Relaxed crystal structures

ZnSi3As2 (I-4m2), relaxed in r2SCAN+D4:
{"group": "I-4m2", "cell": {"a": 3.87, "c": 16.701}, "sites": [["Zn", "2a", 0, 0, 0], ["As", "4f", 0, 0.5, 0.0858], ["Si", "4e", 0, 0, 0.3301], ["Si", "2d", 0, 0.5, 0.75]]}

LiGe2As3 (Cmc21), relaxed in r2SCAN+rVV10:
{"group": "Cmc2_1", "cell": {"a": 12.002, "b": 6.983, "c": 6.54}, "sites": [["Li", "4a", 0, 0.3527, 0], ["Ge", "8b", 0.1656, 0.8428, 0.9968], ["As", "4a", 0, 0.3085, 0.3764], ["As", "8b", 0.1686, 0.8262, 0.3746]]}

AgGe2As3 (Cmc21), relaxed in r2SCAN+D4:
{"group": "Cmc2_1", "cell": {"a": 12.107, "b": 7.011, "c": 6.673}, "sites": [["Ag", "4a", 0, 0.3322, 0], ["Ge", "8b", 0.1663, 0.8398, 0.9848], ["As", "4a", 0, 0.3186, 0.3809], ["As", "8b", 0.1719, 0.8326, 0.3577]]}

LiSi2As3 (Cc), relaxed in r2SCAN+D4:
{"group": "Cc", "cell": {"a": 6.724, "b": 11.945, "c": 6.629, "beta": 107.95}, "sites": [["Li", "4a", 0, 0.0747, 0], ["Si", "4a", 0.9753, 0.4138, 1.008], ["Si", "4a", 0.0024, 0.7427, 1.011], ["As", "4a", 0.1185, 0.1004, 0.381], ["As", "4a", 0.1137, 0.4245, 0.3853], ["As", "4a", 0.1232, 0.7463, 0.3921]]}

LiGe2As3 (Cc), relaxed in r2SCAN+D4:
{"group": "Cc", "cell": {"a": 6.875, "b": 12.189, "c": 6.809, "beta": 108.14}, "sites": [["Li", "4a", 0, 0.0741, 0], ["Ge", "4a", 0.9729, 0.4142, 0.0026], ["Ge", "4a", -0.002, 0.7429, 0.0053], ["As", "4a", 0.1108, 0.0968, 0.3732], ["As", "4a", 0.1196, 0.4244, 0.3817], ["As", "4a", 0.1161, 0.7506, 0.388]]}

LiGeSiAs3 (Cc), relaxed in r2SCAN+rVV10:
{"group": "Cc", "cell": {"a": 6.787, "b": 12.095, "c": 6.678, "beta": 106.79}, "sites": [["Li", "4a", 0, 0.0729, 0], ["Si", "4a", 0.9768, 0.4149, 0.0049], ["Ge", "4a", 0.0032, 0.7417, 0.011], ["As", "4a", 0.1258, 0.0979, 0.3772], ["As", "4a", 0.1174, 0.4282, 0.3766], ["As", "4a", 0.119, 0.7474, 0.3974]]}
